Relaxed structures from a DFT study of the reaction O-TaCl4* + AlMe3 → O-TaMeCl3* + AlMe2Cl (ligand swap with a co-reactant; following O-H* + TaCl5 → O-TaCl4* + HCl; the grafted Ta is bonded to one O and one OH of the surface) on α-cristobalite SiO2(101) with 4.9 single silanols per nm²

They can include metastable forms and reference structures, such as a clean host or a free molecule. Learned potentials proposed many of the starting structures, and made any amorphous part.

A slab (Cl4H15O64Si32Ta), relaxed in r2SCAN+rVV10 with the first 40 atoms held:
116
Lattice="12.8567 0 0 -2.0524 12.6918 0 0 0 27.5" pbc="T T F"
H 7.08 2.814 6
H 3.353 5.987 6
H -0.375 9.16 6
H 8.755 12.333 6
H 1.73 0.184 6.474
H 10.859 3.357 6.474
H 7.132 6.53 6.474
H 3.405 9.703 6.474
O 5.86 1.102 7.332
O 2.133 4.275 7.332
O 11.262 7.448 7.332
O 7.535 10.621 7.332
Si 6.589 2.542 7.355
Si 2.862 5.715 7.355
Si -0.866 8.888 7.355
Si 8.264 12.061 7.355
Si 2.254 0.295 7.843
O 9.267 0.518 7.773
Si 11.383 3.467 7.843
O 5.539 3.691 7.773
Si 7.656 6.64 7.843
O 1.812 6.864 7.773
Si 3.929 9.813 7.843
O 10.941 10.037 7.773
O 0 2.816 7.898
O 9.129 5.989 7.898
O 5.402 9.162 7.898
O 1.675 12.335 7.898
Si 5.232 0.017 8.345
O 2.383 1.84 8.29
Si 1.505 3.19 8.345
O 11.512 5.013 8.29
Si 10.634 6.363 8.345
O 7.785 8.186 8.29
Si 6.907 9.536 8.345
O 4.058 11.358 8.29
O 7.806 2.577 8.414
O 4.078 5.75 8.414
O 0.351 8.923 8.414
O 9.481 12.096 8.414
Si 1.647 8.062 8.846
Si 9.104 1.717 8.861
O 10.406 2.672 8.865
Si 5.376 4.893 8.856
O 6.681 5.844 8.864
O 2.951 9.019 8.864
Si 10.786 11.239 8.855
O -0.776 12.201 8.86
O 5.219 0.672 9.822
O 1.514 3.853 9.808
O 10.62 6.992 9.832
O 6.982 10.176 9.819
O 1.429 7.461 10.326
O 8.906 1.146 10.366
O 5.168 4.352 10.366
O 10.661 10.663 10.36
O 0.018 2.221 11.22
Si 0.814 3.631 11.238
O 5.51 8.49 11.184
Si 6.302 9.902 11.245
Si 4.559 0.461 11.274
O 9.209 5.341 11.313
Si 9.974 6.773 11.295
O 1.688 11.755 11.276
O 5.251 11.101 11.528
O -0.192 4.847 11.561
O 8.96 7.987 11.633
O 3.586 1.683 11.657
Si 9.366 1.335 11.913
Si 5.639 4.562 11.904
Si 1.915 7.693 11.85
Si 11.088 10.925 11.904
O 7.099 3.93 12.129
O 3.393 7.079 12.063
O 10.851 0.762 12.157
O 2.049 9.275 12.151
O -1.66 12.503 12.225
O 9.435 2.893 12.316
O 5.765 6.123 12.308
Si 4.926 7.499 12.322
O -0.307 10.329 12.268
O 5.76 0.406 12.36
Si 12.396 1.172 12.369
O 1.978 3.663 12.354
Si 8.641 4.297 12.424
O 11.153 6.824 12.399
O 7.409 9.924 12.415
Si 1.262 10.657 12.386
Si -0.397 5.942 12.745
Si 5.001 12.205 12.672
O 8.333 0.476 12.845
Si 3.293 2.829 12.773
O 0.884 6.933 12.829
Si 8.778 9.12 12.79
O 10 10.174 12.821
O 4.577 3.807 12.865
O 5.144 8.324 13.717
O -0.219 1.862 13.824
O 1.737 11.261 13.838
O 8.781 4.95 13.901
H 5.035 10.41 14.037
O 4.599 11.286 14.024
H 0.686 1.823 14.168
O 2.854 2.19 14.196
O -0.716 5.197 14.15
H -0.387 4.301 14.278
H 9.672 5.076 14.251
O 8.698 8.476 14.265
H 8.144 7.704 14.402
H 4.532 8.139 14.445
H 3.525 1.732 14.724
Cl 2.583 8.87 15.322
Cl 5.327 0.836 15.488
Ta 2.741 11.234 15.453
Cl 1.002 11.479 16.869
Cl 4.435 10.853 17.005

A slab (AlC3Cl4H24O64Si32Ta), relaxed in r2SCAN+rVV10 with the first 40 atoms held:
129
Lattice="12.8567 0 0 -2.0524 12.6918 0 0 0 27.5" pbc="T T F"
H 7.08 2.814 6
H 3.353 5.987 6
H -0.375 9.16 6
H 8.755 12.333 6
H 1.73 0.184 6.474
H 10.859 3.357 6.474
H 7.132 6.53 6.474
H 3.405 9.703 6.474
O 5.86 1.102 7.332
O 2.133 4.275 7.332
O 11.262 7.448 7.332
O 7.535 10.621 7.332
Si 6.589 2.542 7.355
Si 2.862 5.715 7.355
Si -0.866 8.888 7.355
Si 8.264 12.061 7.355
Si 2.254 0.295 7.843
O 9.267 0.518 7.773
Si 11.383 3.467 7.843
O 5.539 3.691 7.773
Si 7.656 6.64 7.843
O 1.812 6.864 7.773
Si 3.929 9.813 7.843
O 10.941 10.037 7.773
O 0 2.816 7.898
O 9.129 5.989 7.898
O 5.402 9.162 7.898
O 1.675 12.335 7.898
Si 5.232 0.017 8.345
O 2.383 1.84 8.29
Si 1.505 3.19 8.345
O 11.512 5.013 8.29
Si 10.634 6.363 8.345
O 7.785 8.186 8.29
Si 6.907 9.536 8.345
O 4.058 11.358 8.29
O 7.806 2.577 8.414
O 4.078 5.75 8.414
O 0.351 8.923 8.414
O 9.481 12.096 8.414
Si 1.649 8.065 8.84
Si 9.103 1.716 8.862
O 10.407 2.67 8.866
Si 5.378 4.895 8.858
O 6.682 5.846 8.863
O 2.951 9.022 8.863
Si 10.785 11.236 8.854
O -0.776 12.2 8.86
O 5.221 0.67 9.824
O 1.491 3.831 9.823
O 10.627 6.997 9.828
O 6.996 10.19 9.81
O 1.442 7.457 10.317
O 10.662 10.633 10.348
O 8.89 1.145 10.365
O 5.181 4.374 10.378
O 5.495 8.52 11.154
Si 6.312 9.917 11.232
Si 4.555 0.489 11.277
O 0.014 2.245 11.312
Si 0.814 3.65 11.275
O 9.22 5.322 11.286
Si 9.973 6.761 11.283
O 1.647 11.807 11.292
O 5.258 11.117 11.504
O -0.167 4.889 11.594
O 8.943 7.962 11.622
O 3.616 1.737 11.65
Si 1.941 7.727 11.828
Si 9.362 1.32 11.911
Si 5.654 4.595 11.915
Si 11.081 10.902 11.893
O 10.838 0.725 12.13
O 3.411 7.104 12.056
O 2.079 9.319 12.086
O 7.111 3.959 12.15
O -1.666 12.482 12.18
O 9.435 2.877 12.32
O 5.783 6.158 12.323
Si 4.944 7.534 12.312
O -0.309 10.311 12.264
O 5.75 0.404 12.369
Si 12.377 1.138 12.399
O 1.998 3.692 12.373
Si 8.665 4.293 12.418
O 11.139 6.817 12.397
O 7.421 9.933 12.398
Si 1.253 10.667 12.367
Si 4.995 12.2 12.661
Si 3.316 2.865 12.785
Si -0.374 6.001 12.762
O 0.895 7.01 12.819
Si 8.768 9.097 12.779
O 9.999 10.145 12.811
O 8.322 0.474 12.851
O 4.593 3.852 12.882
O 5.169 8.408 13.674
O 1.74 11.232 13.84
O 12.541 1.702 13.904
O 8.85 4.972 13.882
H 4.972 10.341 13.96
O 4.582 11.244 13.989
H 0.576 1.87 14.232
O 2.909 2.206 14.206
O -0.649 5.321 14.201
O 8.641 8.435 14.243
H 9.734 4.964 14.269
H 8.399 7.508 14.315
H 5.106 7.961 14.532
H 3.588 1.757 14.727
H 0.098 5.19 14.801
H 2.146 5.599 14.908
Cl 2.47 8.792 15.203
H 5.411 6.223 15.366
Ta 2.774 11.205 15.424
Cl 5.386 0.776 15.538
C 2.047 5.656 15.997
H 1.024 5.952 16.259
C 5.196 6.779 16.287
H 5.814 7.684 16.313
H 2.218 4.653 16.398
Al 3.287 6.989 16.769
Cl 4.469 10.623 16.897
Cl 1.082 11.413 16.902
H 5.611 6.151 17.086
C 2.842 7.744 18.517
H 1.848 8.201 18.523
H 3.552 8.498 18.865
H 2.823 6.951 19.274

A slab (AlC3Cl4H24O64Si32Ta), relaxed in r2SCAN+rVV10 with the first 40 atoms held:
129
Lattice="12.8567 0 0 -2.0524 12.6918 0 0 0 27.5" pbc="T T F"
H 7.08 2.814 6
H 3.353 5.987 6
H -0.375 9.16 6
H 8.755 12.333 6
H 1.73 0.184 6.474
H 10.859 3.357 6.474
H 7.132 6.53 6.474
H 3.405 9.703 6.474
O 5.86 1.102 7.332
O 2.133 4.275 7.332
O 11.262 7.448 7.332
O 7.535 10.621 7.332
Si 6.589 2.542 7.355
Si 2.862 5.715 7.355
Si -0.866 8.888 7.355
Si 8.264 12.061 7.355
Si 2.254 0.295 7.843
O 9.267 0.518 7.773
Si 11.383 3.467 7.843
O 5.539 3.691 7.773
Si 7.656 6.64 7.843
O 1.812 6.864 7.773
Si 3.929 9.813 7.843
O 10.941 10.037 7.773
O 0 2.816 7.898
O 9.129 5.989 7.898
O 5.402 9.162 7.898
O 1.675 12.335 7.898
Si 5.232 0.017 8.345
O 2.383 1.84 8.29
Si 1.505 3.19 8.345
O 11.512 5.013 8.29
Si 10.634 6.363 8.345
O 7.785 8.186 8.29
Si 6.907 9.536 8.345
O 4.058 11.358 8.29
O 7.806 2.577 8.414
O 4.078 5.75 8.414
O 0.351 8.923 8.414
O 9.481 12.096 8.414
Si 1.649 8.065 8.84
Si 9.103 1.716 8.863
O 10.407 2.67 8.865
Si 5.378 4.895 8.859
O 6.682 5.846 8.863
O 2.951 9.022 8.864
Si 10.785 11.236 8.854
O -0.777 12.2 8.86
O 5.222 0.67 9.824
O 1.489 3.833 9.822
O 10.629 6.997 9.827
O 6.994 10.19 9.81
O 1.438 7.458 10.317
O 10.66 10.631 10.346
O 8.895 1.149 10.369
O 5.181 4.377 10.38
O 5.486 8.525 11.153
Si 6.307 9.92 11.231
Si 4.551 0.492 11.275
O 0.005 2.248 11.307
Si 0.809 3.652 11.273
O 9.213 5.326 11.281
Si 9.969 6.763 11.279
O 1.641 11.81 11.292
O 5.256 11.123 11.503
O 3.614 1.743 11.643
O -0.171 4.892 11.592
O 8.94 7.965 11.615
Si 1.934 7.73 11.828
Si 9.359 1.327 11.917
Si 5.648 4.601 11.919
Si 11.076 10.902 11.892
O 3.404 7.107 12.057
O 2.073 9.321 12.085
O 10.836 0.738 12.151
O 7.105 3.969 12.161
O -1.673 12.483 12.174
O 9.427 2.885 12.326
O 5.774 6.165 12.325
Si 4.935 7.541 12.313
O -0.314 10.313 12.267
O 5.745 0.406 12.369
Si 12.38 1.143 12.401
O 1.991 3.691 12.373
Si 8.66 4.302 12.419
O 11.13 6.819 12.398
O 7.416 9.936 12.398
Si 1.248 10.671 12.366
Si 4.99 12.204 12.662
Si 3.311 2.866 12.782
Si -0.382 6.004 12.761
O 0.886 7.013 12.818
Si 8.762 9.096 12.775
O 9.992 10.145 12.809
O 8.316 0.479 12.853
O 4.585 3.856 12.884
O 5.154 8.42 13.672
O 1.736 11.237 13.839
O 12.578 1.707 13.902
O 8.859 4.992 13.878
H 4.957 10.336 13.95
O 4.575 11.243 13.987
H 0.623 1.827 14.224
O 2.904 2.195 14.198
O -0.67 5.326 14.199
O 8.619 8.424 14.233
H 9.743 4.965 14.263
H 8.481 7.473 14.292
H 5.108 7.97 14.531
H 3.588 1.757 14.723
H 0.082 5.119 14.77
H 2.18 5.587 14.845
Cl 2.46 8.796 15.208
H 5.458 6.219 15.339
Ta 2.77 11.209 15.423
Cl 5.383 0.781 15.538
C 2.097 5.619 15.937
H 1.071 5.879 16.218
H 2.303 4.612 16.313
C 5.227 6.773 16.257
H 5.851 7.674 16.299
Al 3.312 6.961 16.728
Cl 4.462 10.628 16.9
Cl 1.077 11.43 16.9
H 5.624 6.14 17.062
C 2.856 7.674 18.489
H 1.82 8.022 18.533
H 3.492 8.501 18.812
H 2.95 6.888 19.247

A slab (AlC3Cl4H24O64Si32Ta), relaxed in r2SCAN+rVV10 with the first 40 atoms held:
129
Lattice="12.8567 0 0 -2.0524 12.6918 0 0 0 27.5" pbc="T T F"
H 7.08 2.814 6
H 3.353 5.987 6
H -0.375 9.16 6
H 8.755 12.333 6
H 1.73 0.184 6.474
H 10.859 3.357 6.474
H 7.132 6.53 6.474
H 3.405 9.703 6.474
O 5.86 1.102 7.332
O 2.133 4.275 7.332
O 11.262 7.448 7.332
O 7.535 10.621 7.332
Si 6.589 2.542 7.355
Si 2.862 5.715 7.355
Si -0.866 8.888 7.355
Si 8.264 12.061 7.355
Si 2.254 0.295 7.843
O 9.267 0.518 7.773
Si 11.383 3.467 7.843
O 5.539 3.691 7.773
Si 7.656 6.64 7.843
O 1.812 6.864 7.773
Si 3.929 9.813 7.843
O 10.941 10.037 7.773
O 0 2.816 7.898
O 9.129 5.989 7.898
O 5.402 9.162 7.898
O 1.675 12.335 7.898
Si 5.232 0.017 8.345
O 2.383 1.84 8.29
Si 1.505 3.19 8.345
O 11.512 5.013 8.29
Si 10.634 6.363 8.345
O 7.785 8.186 8.29
Si 6.907 9.536 8.345
O 4.058 11.358 8.29
O 7.806 2.577 8.414
O 4.078 5.75 8.414
O 0.351 8.923 8.414
O 9.481 12.096 8.414
Si 1.654 8.065 8.844
Si 9.103 1.716 8.86
O 10.405 2.672 8.865
Si 5.378 4.894 8.858
O 6.681 5.847 8.863
O 2.95 9.028 8.861
Si 10.783 11.236 8.855
O -0.777 12.198 8.86
O 5.219 0.677 9.82
O 1.476 3.839 9.819
O 10.63 6.989 9.833
O 6.966 10.213 9.8
O 1.496 7.459 10.329
O 8.898 1.137 10.361
O 5.186 4.352 10.37
O 10.643 10.636 10.351
O 5.469 8.537 11.142
Si 6.256 9.95 11.211
Si 4.526 0.521 11.265
O -0.022 2.274 11.312
Si 0.79 3.675 11.268
O 9.172 5.357 11.296
Si 9.954 6.778 11.281
O 1.593 11.855 11.276
O 5.204 11.143 11.503
O 3.599 1.785 11.613
O -0.183 4.926 11.579
O 8.944 8.006 11.59
Si 9.347 1.333 11.91
Si 5.643 4.596 11.909
Si 1.944 7.78 11.851
Si 11.056 10.915 11.896
O 2.048 9.378 12.062
O 10.821 0.748 12.172
O 7.095 3.96 12.18
O 3.414 7.204 12.182
O -1.7 12.497 12.172
O 9.427 2.897 12.289
O 5.784 6.168 12.258
Si 4.975 7.555 12.342
O -0.337 10.334 12.277
O 5.712 0.429 12.368
Si 12.365 1.163 12.408
O 1.971 3.723 12.365
Si 8.649 4.304 12.424
O 11.102 6.832 12.419
O 7.384 9.993 12.364
Si 1.221 10.72 12.365
Si 8.713 9.138 12.73
Si 4.958 12.229 12.666
O 8.292 0.498 12.84
Si 3.289 2.891 12.769
Si -0.388 6.033 12.754
O 0.86 7.064 12.805
O 9.975 10.143 12.821
O 4.566 3.877 12.877
O 5.295 8.346 13.738
O 1.706 11.302 13.824
O -0.272 1.728 13.905
O 8.888 4.955 13.894
H 4.956 10.398 14.017
O 4.562 11.295 14.011
H 6.186 8.226 14.103
H 0.639 1.839 14.211
O 2.865 2.196 14.167
O -0.656 5.349 14.196
O 8.328 8.446 14.151
H 9.762 4.84 14.284
H 8.814 7.67 14.445
H 3.545 1.764 14.703
H 0.102 5.044 14.709
H 1.767 6.084 15.02
Cl 2.587 8.893 15.148
H 3.265 5.172 15.164
Ta 2.714 11.269 15.436
Cl 5.332 0.85 15.51
C 2.469 5.653 15.74
H 1.949 4.869 16.302
H 5.552 7.722 16.354
Cl 0.964 11.451 16.845
Al 3.12 7.083 16.947
Cl 4.356 10.787 17.002
C 5.06 7.245 17.206
H 5.513 6.254 17.312
H 0.853 7.88 17.906
H 5.327 7.825 18.092
C 1.875 7.788 18.284
H 2.178 8.773 18.651
H 1.828 7.133 19.161

A slab (AlC3Cl4H24O64Si32Ta), relaxed in r2SCAN+rVV10 with the first 40 atoms held:
129
Lattice="12.8567 0 0 -2.0524 12.6918 0 0 0 27.5" pbc="T T F"
H 7.08 2.814 6
H 3.353 5.987 6
H -0.375 9.16 6
H 8.755 12.333 6
H 1.73 0.184 6.474
H 10.859 3.357 6.474
H 7.132 6.53 6.474
H 3.405 9.703 6.474
O 5.86 1.102 7.332
O 2.133 4.275 7.332
O 11.262 7.448 7.332
O 7.535 10.621 7.332
Si 6.589 2.542 7.355
Si 2.862 5.715 7.355
Si -0.866 8.888 7.355
Si 8.264 12.061 7.355
Si 2.254 0.294 7.843
O 9.266 0.518 7.774
Si 11.383 3.467 7.843
O 5.539 3.691 7.774
Si 7.656 6.64 7.843
O 1.812 6.864 7.774
Si 3.929 9.813 7.843
O 10.942 10.037 7.774
O 0 2.816 7.898
O 9.129 5.989 7.898
O 5.402 9.162 7.898
O 1.675 12.335 7.898
Si 5.232 0.017 8.345
O 2.383 1.84 8.29
Si 1.505 3.19 8.345
O 11.512 5.013 8.29
Si 10.634 6.363 8.345
O 7.785 8.186 8.29
Si 6.907 9.536 8.345
O 4.058 11.358 8.29
O 7.806 2.577 8.414
O 4.078 5.75 8.414
O 0.351 8.923 8.414
O 9.48 12.096 8.414
Si 5.371 4.888 8.849
Si 1.653 8.063 8.845
Si 9.105 1.721 8.859
O 10.409 2.673 8.866
O 6.678 5.841 8.865
O 2.949 9.026 8.864
Si 10.786 11.24 8.861
O -0.774 12.201 8.86
O 5.227 0.674 9.822
O 1.534 3.873 9.795
O 10.613 6.974 9.845
O 6.942 10.184 9.819
O 5.119 4.28 10.321
O 1.485 7.445 10.327
O 8.914 1.174 10.374
O 10.668 10.695 10.382
O 0.082 2.192 11.185
Si 0.849 3.618 11.219
O 5.527 8.501 11.244
Si 4.568 0.467 11.275
O 9.173 5.357 11.336
Si 9.971 6.767 11.317
Si 6.295 9.922 11.268
O 1.718 11.75 11.279
O -0.196 4.806 11.544
O 5.24 11.119 11.575
O 3.575 1.674 11.654
O 8.997 8.005 11.671
Si 5.656 4.488 11.834
Si 1.982 7.683 11.849
Si 9.397 1.367 11.911
Si -1.748 10.932 11.931
O 7.11 3.814 11.978
O 10.882 0.785 12.133
O 3.452 7.083 12.119
O 2.074 9.267 12.139
O 5.835 6.055 12.156
O 2.009 3.687 12.332
O -0.278 10.34 12.269
O -1.645 12.507 12.291
O 5.763 0.431 12.37
Si 12.425 1.189 12.359
O 9.479 2.917 12.356
Si 8.599 4.279 12.41
O 11.175 6.775 12.407
Si 5.016 7.427 12.351
O 7.45 9.989 12.388
Si 1.294 10.647 12.381
Si -0.348 5.933 12.693
Si 5.021 12.26 12.687
O 8.368 0.512 12.848
Si 3.306 2.829 12.77
O 4.611 3.779 12.85
O 0.927 6.908 12.799
Si 8.782 9.152 12.81
O 10.04 10.165 12.853
O -0.22 1.972 13.779
O 5.386 8.029 13.809
O 1.795 11.234 13.837
O 8.608 4.971 13.861
H -0.461 4.116 14.039
O -0.511 5.086 14.11
O 4.654 11.473 14.123
H 0.668 1.922 14.167
O 2.828 2.204 14.182
O 8.607 8.543 14.289
H 7.816 8.023 14.461
H 4.678 8.169 14.454
H 9.11 4.652 14.62
H 3.467 1.747 14.749
H 5.4 11.181 14.667
H -0.081 8.091 15.04
H 11.02 7.944 15.194
Cl 2.766 8.817 15.256
Ta 2.739 11.171 15.475
Cl 5.103 0.807 15.692
C -0.884 7.673 15.657
H 10.417 3.801 15.928
Al -0.694 5.741 15.997
H 1.868 5.478 16.182
H 9.612 5.338 16.354
C 10.521 4.74 16.494
H -0.839 8.214 16.609
H 1.092 3.979 16.682
C 1.007 5.071 16.725
Cl 0.992 11.158 16.889
Cl 4.517 10.857 16.981
H 10.511 4.433 17.544
H 1.147 5.346 17.775

A slab (Cl4H15O64Si32Ta), relaxed in r2SCAN+rVV10 with the first 40 atoms held:
116
Lattice="12.8567 0 0 -2.0524 12.6918 0 0 0 27.5" pbc="T T F"
H 7.08 2.814 6
H 3.353 5.987 6
H -0.375 9.16 6
H 8.755 12.333 6
H 1.73 0.184 6.474
H 10.859 3.357 6.474
H 7.132 6.53 6.474
H 3.405 9.703 6.474
O 5.86 1.102 7.332
O 2.133 4.275 7.332
O 11.262 7.448 7.332
O 7.535 10.621 7.332
Si 6.589 2.542 7.355
Si 2.862 5.715 7.355
Si -0.866 8.888 7.355
Si 8.264 12.061 7.355
Si 2.254 0.294 7.843
O 9.266 0.518 7.774
Si 11.383 3.467 7.843
O 5.539 3.691 7.774
Si 7.656 6.64 7.843
O 1.812 6.864 7.774
Si 3.929 9.813 7.843
O 10.942 10.037 7.774
O 0 2.816 7.898
O 9.129 5.989 7.898
O 5.402 9.162 7.898
O 1.675 12.335 7.898
Si 5.232 0.017 8.345
O 2.383 1.84 8.29
Si 1.505 3.19 8.345
O 11.512 5.013 8.29
Si 10.634 6.363 8.345
O 7.785 8.186 8.29
Si 6.907 9.536 8.345
O 4.058 11.358 8.29
O 7.806 2.577 8.414
O 4.078 5.75 8.414
O 0.351 8.923 8.414
O 9.48 12.096 8.414
Si 1.652 8.062 8.848
Si 9.105 1.719 8.856
O 10.407 2.674 8.865
Si 5.375 4.89 8.851
O 6.678 5.846 8.864
O 2.949 9.026 8.864
Si 10.786 11.238 8.857
O -0.775 12.201 8.86
O 5.223 0.681 9.819
O 1.509 3.867 9.802
O 10.613 7.002 9.829
O 6.939 10.185 9.819
O 5.164 4.289 10.335
O 1.476 7.455 10.333
O 8.919 1.143 10.36
O 10.67 10.667 10.366
O 0.022 2.256 11.234
Si 0.812 3.67 11.235
Si 4.545 0.499 11.265
O 9.175 5.407 11.339
Si 9.962 6.824 11.297
O 5.474 8.55 11.253
Si 6.27 9.955 11.262
O 1.68 11.791 11.277
O 5.233 11.173 11.544
O 3.566 1.722 11.627
O -0.192 4.889 11.554
O 8.971 8.06 11.623
Si 9.394 1.379 11.894
Si 5.656 4.535 11.86
Si 1.944 7.711 11.862
Si -1.76 10.944 11.91
O 7.111 3.89 12.096
O 3.414 7.111 12.148
O 2.06 9.304 12.122
O 10.864 0.782 12.165
O 5.804 6.109 12.159
O -1.648 12.525 12.207
O 9.486 2.943 12.253
O 1.985 3.718 12.342
O -0.297 10.355 12.287
O 5.733 0.46 12.37
Si 12.41 1.195 12.374
Si 8.636 4.313 12.415
O 11.15 6.868 12.394
Si 4.973 7.473 12.359
O 7.412 10.015 12.397
Si 1.274 10.677 12.374
Si -0.4 5.984 12.738
Si 5.003 12.301 12.666
O 8.339 0.562 12.841
Si 3.29 2.866 12.754
O 4.589 3.824 12.849
O 0.881 6.975 12.827
Si 8.76 9.184 12.784
O 10.014 10.2 12.84
O -0.199 1.865 13.836
O 5.345 8.082 13.818
O 1.786 11.27 13.828
O 8.733 4.899 13.917
O -0.717 5.243 14.145
O 4.638 11.484 14.091
H 0.715 1.856 14.158
O 2.838 2.217 14.168
H -0.387 4.348 14.28
H 9.597 5.152 14.261
O 8.599 8.537 14.252
H 7.764 8.096 14.441
H 4.634 8.193 14.466
H 5.388 11.137 14.596
H 3.496 1.757 14.712
Cl 2.7 8.858 15.26
Ta 2.75 11.219 15.451
Cl 5.149 0.85 15.667
Cl 4.534 10.865 16.944
Cl 1.018 11.268 16.895

A slab (CCl3H18O64Si32Ta), relaxed in r2SCAN+rVV10 with the first 40 atoms held:
119
Lattice="12.8567 0 0 -2.0524 12.6918 0 0 0 27.5" pbc="T T F"
H 7.08 2.814 6
H 3.353 5.987 6
H -0.375 9.16 6
H 8.755 12.333 6
H 1.73 0.184 6.474
H 10.859 3.357 6.474
H 7.132 6.53 6.474
H 3.405 9.703 6.474
O 5.86 1.102 7.332
O 2.133 4.275 7.332
O 11.262 7.448 7.332
O 7.535 10.621 7.332
Si 6.589 2.542 7.355
Si 2.862 5.715 7.355
Si -0.866 8.888 7.355
Si 8.264 12.061 7.355
Si 2.254 0.295 7.843
O 9.267 0.518 7.773
Si 11.383 3.467 7.843
O 5.539 3.691 7.773
Si 7.656 6.64 7.843
O 1.812 6.864 7.773
Si 3.929 9.813 7.843
O 10.941 10.037 7.773
O 0 2.816 7.898
O 9.129 5.989 7.898
O 5.402 9.162 7.898
O 1.675 12.335 7.898
Si 5.232 0.017 8.345
O 2.383 1.84 8.29
Si 1.505 3.19 8.345
O 11.512 5.013 8.29
Si 10.634 6.363 8.345
O 7.785 8.186 8.29
Si 6.907 9.536 8.345
O 4.058 11.358 8.29
O 7.806 2.577 8.414
O 4.078 5.75 8.414
O 0.351 8.923 8.414
O 9.481 12.096 8.414
Si 1.651 8.062 8.846
Si 9.106 1.719 8.854
O 10.407 2.675 8.863
Si 5.376 4.891 8.851
O 6.679 5.846 8.864
O 2.949 9.024 8.864
Si 10.785 11.239 8.855
O -0.774 12.199 8.861
O 5.227 0.666 9.825
O 1.517 3.866 9.803
O 10.618 7.006 9.827
O 6.931 10.178 9.823
O 5.171 4.3 10.341
O 1.463 7.445 10.325
O 8.93 1.14 10.355
O 10.655 10.666 10.362
O 0.049 2.236 11.227
Si 0.827 3.656 11.237
Si 4.564 0.49 11.28
O 9.169 5.412 11.322
Si 9.963 6.823 11.293
O 5.465 8.559 11.276
Si 6.266 9.964 11.272
O 1.698 11.781 11.311
O 3.58 1.715 11.626
O -0.191 4.863 11.56
O 8.976 8.059 11.624
O 5.246 11.192 11.56
Si 9.411 1.387 11.885
Si 5.664 4.543 11.866
Si 1.939 7.688 11.851
Si -1.759 10.931 11.901
O 7.118 3.896 12.102
O 3.407 7.079 12.122
O 2.067 9.279 12.117
O 10.88 0.785 12.159
O 9.507 2.955 12.228
O 5.806 6.117 12.181
O -0.299 10.322 12.25
O -1.634 12.509 12.213
O 1.995 3.703 12.35
O 5.746 0.469 12.389
Si 12.428 1.183 12.37
Si 8.648 4.316 12.404
O 11.149 6.85 12.392
Si 4.955 7.472 12.365
O 7.417 10.01 12.401
Si 1.27 10.645 12.373
Si -0.402 5.965 12.736
Si 5.025 12.316 12.696
O 8.358 0.591 12.839
Si 3.308 2.856 12.754
O 0.88 6.953 12.821
Si 8.763 9.181 12.786
O 10.02 10.196 12.844
O 4.598 3.824 12.851
O -0.178 1.856 13.831
O 5.267 8.095 13.833
O 8.763 4.9 13.906
O 1.727 11.187 13.862
H 0.741 1.86 14.14
O -0.721 5.229 14.147
O 4.684 11.545 14.124
O 2.869 2.2 14.17
H 9.637 5.134 14.24
H -0.393 4.333 14.28
O 8.613 8.536 14.256
H 7.789 8.077 14.449
H 4.557 8.123 14.487
H 5.426 11.21 14.643
H 3.516 1.711 14.703
Cl 2.495 8.695 15.312
Ta 2.628 11.041 15.506
Cl 4.92 0.658 15.908
H 0.3 11.913 16.548
H 0.399 10.152 16.773
C 0.963 11.085 16.808
Cl 4.441 10.645 16.947
H 1.322 11.246 17.829
